Relaxed structures: P63/mmc Mo2GaC(0001) on Cmc21 Zn2PN3(100)

10 cells of Mo2GaC(0001) on 3 of Zn2PN3(100), with [1-100] along [010]; the film is strained by +3.1% and −3.1% in the plane and +0.2% along its normal. The learned potential PET-MAD placed the film on the substrate, for up to three pairs of terminations. DFT then relaxed up to 6 Å on each side of the interface, with the rest of the substrate held and the rest of the film rigid, and the same atoms of each slab alone.

The interface (20 C, 20 Ga, 40 Mo, 72 N, 24 P and 48 Zn atoms), relaxed in r2SCAN+rVV10:
224
Lattice="0 5.4378 0 -14.7597 0 0 0 0 43.2" pbc="T T F"
N -12.772 1.644 6.631
N -7.852 1.644 6.631
N -2.932 1.644 6.631
N -10.313 3.795 6.632
N -5.393 3.795 6.632
N -0.473 3.795 6.632
Zn -14.667 1.952 6.717
Zn -9.748 1.952 6.717
Zn -4.828 1.952 6.717
Zn -12.206 3.486 6.72
Zn -7.286 3.486 6.72
Zn -2.366 3.486 6.72
N -10.65 0.652 8
N -5.73 0.652 8
N -0.811 0.652 8
P -12.366 0.882 7.982
P -7.446 0.882 7.982
P -2.526 0.882 7.982
P -9.906 4.558 7.982
P -4.986 4.558 7.982
P -0.066 4.558 7.982
N -13.11 4.788 8.002
N -8.19 4.788 8.002
N -3.27 4.788 8.002
N -12.762 1.648 9.36
N -7.843 1.648 9.36
N -2.923 1.648 9.36
N -10.303 3.79 9.359
N -5.383 3.79 9.359
N -0.463 3.79 9.359
Zn -14.755 1.855 9.583
Zn -9.835 1.855 9.583
Zn -4.915 1.855 9.583
Zn -12.294 3.583 9.582
Zn -7.375 3.583 9.582
Zn -2.455 3.583 9.582
Zn -12.303 0.866 11.132
Zn -7.383 0.866 11.132
Zn -2.463 0.866 11.132
Zn -9.845 4.571 11.132
Zn -4.925 4.571 11.132
Zn -0.005 4.571 11.132
N -10.309 1.066 11.336
N -5.39 1.066 11.336
N -0.47 1.066 11.336
N -12.77 4.371 11.336
N -7.85 4.371 11.336
N -2.93 4.371 11.336
P -9.902 1.851 12.68
P -4.982 1.851 12.68
P -0.062 1.851 12.68
N -13.121 2.075 12.68
N -8.201 2.075 12.68
N -3.281 2.075 12.68
N -10.661 3.363 12.68
N -5.741 3.363 12.68
N -0.821 3.363 12.68
P -12.362 3.587 12.68
P -7.442 3.587 12.68
P -2.522 3.587 12.68
N -10.309 1.066 14.024
N -5.39 1.066 14.024
N -0.47 1.066 14.024
N -12.77 4.371 14.024
N -7.85 4.371 14.024
N -2.93 4.371 14.024
Zn -12.3 0.866 14.214
Zn -7.38 0.866 14.214
Zn -2.46 0.866 14.214
Zn -9.84 4.572 14.214
Zn -4.92 4.572 14.214
Zn -0.001 4.572 14.214
Zn -9.84 1.853 15.801
Zn -4.92 1.853 15.801
Zn -0.001 1.853 15.801
Zn -12.3 3.584 15.801
Zn -7.38 3.584 15.801
Zn -2.46 3.584 15.801
N -12.77 1.653 15.991
N -7.85 1.653 15.991
N -2.93 1.653 15.991
N -10.309 3.785 15.991
N -5.39 3.785 15.991
N -0.47 3.785 15.991
N -10.661 0.644 17.334
N -5.741 0.644 17.334
N -0.821 0.644 17.334
P -12.362 0.868 17.334
P -7.442 0.868 17.334
P -2.522 0.868 17.334
P -9.902 4.57 17.334
P -4.982 4.57 17.334
P -0.062 4.57 17.334
N -13.121 4.794 17.334
N -8.201 4.794 17.334
N -3.281 4.794 17.334
N -12.77 1.654 18.687
N -7.847 1.658 18.676
N -2.946 1.652 18.679
N -10.328 3.78 18.675
N -5.389 3.779 18.683
N -0.466 3.774 18.674
Zn -9.841 1.856 18.845
Zn -2.46 3.576 18.84
Zn -14.758 1.846 18.863
Zn -4.932 1.841 18.935
Zn -12.312 3.591 18.935
Zn -7.376 3.584 18.857
Zn -7.361 0.851 20.426
Zn -2.455 0.854 20.436
Zn -14.74 4.563 20.432
Zn -9.833 4.562 20.436
Zn -12.302 0.848 20.456
Zn -4.923 4.575 20.456
N -10.319 1.043 20.593
N -0.463 1.037 20.622
N -7.844 4.376 20.619
N -2.94 4.371 20.593
N -5.406 1.045 20.765
N -12.784 4.377 20.772
P -9.881 1.831 21.922
N -8.185 2.068 21.877
N -3.282 2.082 21.936
N -10.658 3.327 21.931
N -0.809 3.337 21.875
P -2.504 3.577 21.92
P -0.053 1.832 21.965
N -13.116 2.033 21.985
N -5.736 3.388 21.977
P -7.434 3.579 21.96
P -4.981 1.884 22.09
P -12.354 3.536 22.094
N -10.2 1.016 23.262
N -0.517 1.079 23.295
N -7.903 4.328 23.286
N -2.819 4.393 23.258
Zn -7.69 0.844 23.425
Zn -2.504 0.945 23.443
Zn -9.883 4.463 23.435
Zn -0.348 4.551 23.436
Zn -12.247 0.811 23.478
Zn -4.867 4.612 23.479
N -5.274 1.187 23.556
N -12.626 4.237 23.563
Mo -9.762 1.317 25.426
Mo -2.378 4.087 25.435
Mo -0.753 1.326 25.461
Mo -8.144 4.068 25.464
Mo -6.598 1.343 25.622
Mo -3.965 1.314 25.576
Mo -13.986 4.019 25.614
Mo -11.336 4.017 25.566
Mo -12.666 1.349 25.899
Mo -5.294 4.029 25.887
C -8.255 0.431 26.602
C -2.309 0.439 26.596
C -9.687 3.144 26.564
C -0.88 3.144 26.573
C -11.125 0.353 26.712
C -3.736 3.092 26.709
C -14.182 0.354 26.757
C -6.818 3.083 26.777
C -5.275 0.388 26.911
C -12.649 3.125 26.938
Mo -2.293 2.215 27.828
Mo -9.677 4.924 27.846
Mo -11.078 2.222 27.934
Mo -8.283 2.198 27.85
Mo -3.713 4.938 27.938
Mo -0.893 4.924 27.855
Mo -14.225 2.234 27.961
Mo -5.269 2.2 28.005
Mo -12.651 4.922 27.981
Mo -6.84 4.941 27.956
Ga -12.658 1.271 30.009
Ga -9.707 1.271 30.009
Ga -6.755 1.271 30.009
Ga -3.803 1.271 30.009
Ga -0.851 1.271 30.009
Ga -14.134 3.99 30.009
Ga -11.182 3.99 30.009
Ga -8.23 3.99 30.009
Ga -5.279 3.99 30.009
Ga -2.327 3.99 30.009
Mo -14.134 2.204 32.108
Mo -11.181 2.204 32.108
Mo -8.23 2.204 32.108
Mo -5.278 2.204 32.108
Mo -2.326 2.204 32.108
Mo -12.658 4.923 32.108
Mo -9.706 4.923 32.108
Mo -6.754 4.923 32.108
Mo -3.802 4.923 32.108
Mo -0.85 4.923 32.108
C -14.136 0.419 33.294
C -11.184 0.419 33.294
C -8.232 0.419 33.294
C -5.28 0.419 33.294
C -2.329 0.419 33.294
C -12.66 3.138 33.294
C -9.708 3.138 33.294
C -6.756 3.138 33.294
C -3.805 3.138 33.294
C -0.853 3.138 33.294
Mo -12.658 1.354 34.461
Mo -9.706 1.354 34.461
Mo -6.754 1.354 34.461
Mo -3.802 1.354 34.461
Mo -0.85 1.354 34.461
Mo -14.134 4.073 34.461
Mo -11.182 4.073 34.461
Mo -8.23 4.073 34.461
Mo -5.278 4.073 34.461
Mo -2.326 4.073 34.461
Ga -14.133 2.259 36.549
Ga -11.181 2.259 36.549
Ga -8.229 2.259 36.549
Ga -5.277 2.259 36.549
Ga -2.325 2.259 36.549
Ga -12.657 4.978 36.549
Ga -9.705 4.978 36.549
Ga -6.753 4.978 36.549
Ga -3.801 4.978 36.549
Ga -0.849 4.978 36.549

The strained slab of P63/mmc Mo2GaC(0001) alone (20 C, 20 Ga and 40 Mo atoms), relaxed in r2SCAN+rVV10:
80
Lattice="0 5.4378 0 -14.7597 0 0 0 0 24" pbc="T T F"
Mo -12.684 1.195 6.573
Mo -9.732 1.195 6.573
Mo -6.78 1.195 6.573
Mo -3.829 1.195 6.573
Mo -0.877 1.195 6.573
Mo -14.16 3.911 6.572
Mo -11.209 3.911 6.572
Mo -8.256 3.911 6.572
Mo -5.305 3.911 6.572
Mo -2.352 3.911 6.572
C -14.16 0.28 7.673
C -11.208 0.28 7.674
C -8.256 0.28 7.673
C -5.304 0.28 7.673
C -2.353 0.28 7.673
C -12.684 3 7.674
C -9.732 3 7.673
C -6.78 3 7.674
C -3.828 3 7.673
C -0.876 3 7.673
Mo -14.16 2.107 8.872
Mo -11.208 2.107 8.872
Mo -8.257 2.107 8.872
Mo -5.304 2.107 8.872
Mo -2.352 2.107 8.872
Mo -12.684 4.825 8.873
Mo -9.732 4.825 8.873
Mo -6.78 4.825 8.873
Mo -3.828 4.825 8.873
Mo -0.877 4.825 8.873
Ga -12.684 1.151 10.952
Ga -9.732 1.151 10.952
Ga -6.781 1.151 10.952
Ga -3.829 1.151 10.952
Ga -0.877 1.151 10.952
Ga -14.16 3.87 10.952
Ga -11.208 3.87 10.952
Ga -8.257 3.87 10.952
Ga -5.305 3.87 10.952
Ga -2.353 3.87 10.952
Mo -14.16 2.085 13.051
Mo -11.208 2.085 13.051
Mo -8.256 2.085 13.051
Mo -5.304 2.085 13.051
Mo -2.352 2.085 13.051
Mo -12.684 4.803 13.051
Mo -9.732 4.803 13.051
Mo -6.78 4.803 13.051
Mo -3.828 4.803 13.051
Mo -0.876 4.803 13.051
C -14.162 0.3 14.237
C -11.21 0.3 14.237
C -8.258 0.3 14.237
C -5.306 0.3 14.237
C -2.355 0.3 14.237
C -12.686 3.018 14.237
C -9.734 3.018 14.237
C -6.782 3.018 14.237
C -3.83 3.018 14.237
C -0.879 3.018 14.237
Mo -12.684 1.234 15.404
Mo -9.732 1.234 15.404
Mo -6.78 1.234 15.404
Mo -3.828 1.234 15.404
Mo -0.876 1.234 15.404
Mo -14.16 3.953 15.404
Mo -11.208 3.953 15.404
Mo -8.256 3.953 15.404
Mo -5.304 3.953 15.404
Mo -2.352 3.953 15.404
Ga -14.159 2.139 17.492
Ga -11.207 2.139 17.492
Ga -8.255 2.139 17.492
Ga -5.303 2.139 17.492
Ga -2.351 2.139 17.492
Ga -12.683 4.858 17.492
Ga -9.731 4.858 17.492
Ga -6.779 4.858 17.492
Ga -3.827 4.858 17.492
Ga -0.875 4.858 17.492

The interface (20 C, 20 Ga, 40 Mo, 72 N, 24 P and 48 Zn atoms), relaxed in r2SCAN+rVV10:
224
Lattice="0 5.4378 0 -14.7597 0 0 0 0 43.2" pbc="T T F"
N -12.772 1.644 6.738
N -7.852 1.644 6.738
N -2.932 1.644 6.738
N -10.313 3.795 6.739
N -5.393 3.795 6.739
N -0.473 3.795 6.739
Zn -14.667 1.952 6.825
Zn -9.748 1.952 6.825
Zn -4.828 1.952 6.825
Zn -12.206 3.486 6.827
Zn -7.286 3.486 6.827
Zn -2.366 3.486 6.827
N -10.65 0.652 8.108
N -5.73 0.652 8.108
N -0.811 0.652 8.108
P -12.366 0.882 8.089
P -7.446 0.882 8.089
P -2.526 0.882 8.089
P -9.906 4.558 8.089
P -4.986 4.558 8.089
P -0.066 4.558 8.089
N -13.11 4.788 8.109
N -8.19 4.788 8.109
N -3.27 4.788 8.109
N -12.762 1.648 9.467
N -7.843 1.648 9.467
N -2.923 1.648 9.467
N -10.303 3.79 9.466
N -5.383 3.79 9.466
N -0.463 3.79 9.466
Zn -14.755 1.855 9.69
Zn -9.835 1.855 9.69
Zn -4.915 1.855 9.69
Zn -12.294 3.583 9.69
Zn -7.375 3.583 9.69
Zn -2.455 3.583 9.69
Zn -12.303 0.866 11.239
Zn -7.383 0.866 11.239
Zn -2.463 0.866 11.239
Zn -9.845 4.571 11.24
Zn -4.925 4.571 11.24
Zn -0.005 4.571 11.24
N -10.309 1.066 11.444
N -5.39 1.066 11.444
N -0.47 1.066 11.444
N -12.77 4.371 11.444
N -7.85 4.371 11.444
N -2.93 4.371 11.444
P -9.902 1.851 12.787
P -4.982 1.851 12.787
P -0.062 1.851 12.787
N -13.121 2.075 12.787
N -8.201 2.075 12.787
N -3.281 2.075 12.787
N -10.661 3.363 12.787
N -5.741 3.363 12.787
N -0.821 3.363 12.787
P -12.362 3.587 12.787
P -7.442 3.587 12.787
P -2.522 3.587 12.787
N -10.309 1.066 14.131
N -5.39 1.066 14.131
N -0.47 1.066 14.131
N -12.77 4.371 14.131
N -7.85 4.371 14.131
N -2.93 4.371 14.131
Zn -12.3 0.866 14.321
Zn -7.38 0.866 14.321
Zn -2.46 0.866 14.321
Zn -9.84 4.572 14.321
Zn -4.92 4.572 14.321
Zn -0.001 4.572 14.321
Zn -9.84 1.853 15.908
Zn -4.92 1.853 15.908
Zn -0.001 1.853 15.908
Zn -12.3 3.584 15.908
Zn -7.38 3.584 15.908
Zn -2.46 3.584 15.908
N -12.77 1.653 16.098
N -7.85 1.653 16.098
N -2.93 1.653 16.098
N -10.309 3.785 16.098
N -5.39 3.785 16.098
N -0.47 3.785 16.098
N -10.661 0.644 17.442
N -5.741 0.644 17.442
N -0.821 0.644 17.442
P -12.362 0.868 17.442
P -7.442 0.868 17.442
P -2.522 0.868 17.442
P -9.902 4.57 17.442
P -4.982 4.57 17.442
P -0.062 4.57 17.442
N -13.121 4.794 17.442
N -8.201 4.794 17.442
N -3.281 4.794 17.442
N -12.781 1.651 18.787
N -7.852 1.667 18.782
N -2.928 1.657 18.786
N -10.311 3.777 18.783
N -5.398 3.782 18.785
N -0.469 3.775 18.786
Zn -9.841 1.85 18.971
Zn -0.01 1.838 19.011
Zn -4.917 1.857 18.984
Zn -12.3 3.577 18.979
Zn -7.387 3.6 19.001
Zn -2.459 3.586 18.971
Zn -12.291 0.845 20.539
Zn -7.365 0.886 20.54
Zn -4.911 4.58 20.543
Zn -2.469 0.867 20.558
Zn -14.745 4.562 20.554
Zn -9.848 4.558 20.556
N -10.305 1.046 20.736
N -2.927 4.379 20.74
N -0.486 1.027 20.808
N -5.387 1.063 20.754
N -12.768 4.363 20.75
N -7.858 4.419 20.785
N -13.11 2.035 22.042
N -8.183 2.115 22.047
N -3.298 2.089 22.049
N -10.688 3.326 22.043
N -5.733 3.381 22.045
P -9.876 1.836 22.076
P -5.008 1.862 22.109
P -0.043 1.853 22.123
N -0.786 3.358 22.053
P -12.394 3.552 22.097
P -7.418 3.618 22.115
P -2.482 3.584 22.072
N -10.159 1.004 23.423
N -5.49 1.05 23.432
N -12.894 4.341 23.422
N -2.773 4.393 23.43
Zn -12.227 0.821 23.518
Zn -7.496 0.902 23.533
N -0.464 1.156 23.532
Zn -9.887 4.445 23.547
N -7.832 4.372 23.491
Zn -4.845 4.568 23.529
Zn -2.522 0.959 23.552
Zn -0.139 4.612 23.653
Ga -2.091 4.076 25.447
Ga -9.445 1.355 25.458
Ga -5.889 1.363 25.535
Ga -0.288 1.695 25.492
Ga -13.154 4.003 25.486
Ga -7.62 4.117 25.502
Ga -12.25 1.373 25.731
Ga -3.194 1.403 25.705
Ga -10.51 3.903 25.698
Ga -4.877 3.905 25.723
Mo -0.282 5.028 27.518
Mo -7.659 2.328 27.58
Mo -10.63 2.238 27.699
Mo -13.594 2.308 27.693
Mo -4.7 2.251 27.722
Mo -1.742 2.305 27.674
Mo -12.085 4.963 27.663
Mo -9.125 5.002 27.651
Mo -6.21 5.018 27.672
Mo -3.242 4.967 27.653
C -10.61 0.448 28.839
C -4.714 0.449 28.849
C -13.603 0.458 28.783
C -7.671 0.534 28.792
C -1.732 0.463 28.77
C -9.119 3.193 28.802
C -6.222 3.191 28.818
C -3.223 3.203 28.849
C -0.293 3.274 28.803
C -12.098 3.192 28.852
Mo -12.117 1.387 29.998
Mo -9.132 1.388 29.986
Mo -6.204 1.387 29.998
Mo -3.209 1.39 29.995
Mo -0.289 1.385 29.964
Mo -13.587 4.135 29.991
Mo -10.6 4.113 30
Mo -7.671 4.111 29.971
Mo -4.73 4.114 30.003
Mo -1.746 4.136 29.987
Ga -13.572 2.328 32.078
Ga -10.62 2.328 32.078
Ga -7.668 2.328 32.078
Ga -4.716 2.328 32.078
Ga -1.764 2.328 32.078
Ga -12.096 5.047 32.078
Ga -9.144 5.047 32.078
Ga -6.192 5.047 32.078
Ga -3.24 5.047 32.078
Ga -0.288 5.047 32.078
Mo -12.091 1.398 34.167
Mo -9.14 1.398 34.167
Mo -6.188 1.398 34.167
Mo -3.236 1.398 34.167
Mo -0.284 1.398 34.167
Mo -13.567 4.117 34.167
Mo -10.615 4.117 34.167
Mo -7.664 4.117 34.167
Mo -4.712 4.117 34.167
Mo -1.76 4.117 34.167
C -13.57 0.493 35.404
C -10.618 0.493 35.404
C -7.666 0.493 35.404
C -4.714 0.493 35.404
C -1.762 0.493 35.404
C -12.094 3.212 35.404
C -9.142 3.212 35.404
C -6.19 3.212 35.404
C -3.238 3.212 35.404
C -0.286 3.212 35.404
Mo -13.568 2.295 36.502
Mo -10.616 2.295 36.502
Mo -7.664 2.295 36.502
Mo -4.712 2.295 36.502
Mo -1.76 2.295 36.502
Mo -12.092 5.014 36.502
Mo -9.14 5.014 36.502
Mo -6.188 5.014 36.502
Mo -3.236 5.014 36.502
Mo -0.284 5.014 36.502

The strained slab of P63/mmc Mo2GaC(0001) alone (20 C, 20 Ga and 40 Mo atoms), relaxed in r2SCAN+rVV10:
80
Lattice="0 5.4378 0 -14.7597 0 0 0 0 24" pbc="T T F"
Ga -12.121 1.32 6.488
Ga -9.17 1.32 6.488
Ga -6.218 1.32 6.488
Ga -3.266 1.32 6.488
Ga -0.314 1.32 6.488
Ga -13.598 4.039 6.488
Ga -10.646 4.038 6.488
Ga -7.694 4.039 6.488
Ga -4.742 4.039 6.488
Ga -1.79 4.038 6.488
Mo -13.597 2.297 8.642
Mo -10.645 2.297 8.642
Mo -7.693 2.297 8.642
Mo -4.741 2.297 8.642
Mo -1.789 2.297 8.642
Mo -12.121 5.016 8.642
Mo -9.169 5.016 8.642
Mo -6.217 5.016 8.642
Mo -3.265 5.016 8.642
Mo -0.313 5.016 8.642
C -13.597 0.496 9.799
C -10.645 0.496 9.799
C -7.693 0.496 9.799
C -4.741 0.496 9.799
C -1.789 0.496 9.799
C -12.121 3.215 9.799
C -9.169 3.215 9.799
C -6.217 3.215 9.799
C -3.265 3.215 9.799
C -0.313 3.215 9.799
Mo -12.121 1.409 10.97
Mo -9.169 1.409 10.97
Mo -6.217 1.409 10.97
Mo -3.265 1.409 10.97
Mo -0.313 1.409 10.97
Mo -13.597 4.128 10.97
Mo -10.645 4.128 10.97
Mo -7.693 4.128 10.97
Mo -4.741 4.128 10.97
Mo -1.789 4.128 10.97
Ga -13.599 2.34 13.057
Ga -10.647 2.34 13.057
Ga -7.695 2.34 13.057
Ga -4.743 2.34 13.057
Ga -1.791 2.34 13.057
Ga -12.123 5.059 13.057
Ga -9.171 5.059 13.057
Ga -6.219 5.059 13.057
Ga -3.267 5.059 13.057
Ga -0.315 5.059 13.057
Mo -12.118 1.41 15.146
Mo -9.166 1.41 15.146
Mo -6.214 1.41 15.146
Mo -3.262 1.41 15.146
Mo -0.31 1.41 15.146
Mo -13.594 4.128 15.146
Mo -10.642 4.128 15.146
Mo -7.69 4.128 15.146
Mo -4.738 4.128 15.146
Mo -1.786 4.128 15.146
C -13.596 0.504 16.383
C -10.644 0.504 16.383
C -7.693 0.504 16.383
C -4.74 0.504 16.383
C -1.789 0.504 16.383
C -12.12 3.223 16.383
C -9.168 3.223 16.383
C -6.217 3.223 16.383
C -3.265 3.223 16.383
C -0.313 3.223 16.383
Mo -13.595 2.307 17.481
Mo -10.643 2.307 17.481
Mo -7.691 2.307 17.481
Mo -4.739 2.307 17.481
Mo -1.787 2.307 17.481
Mo -12.119 5.026 17.481
Mo -9.167 5.026 17.481
Mo -6.215 5.026 17.481
Mo -3.263 5.026 17.481
Mo -0.311 5.026 17.481
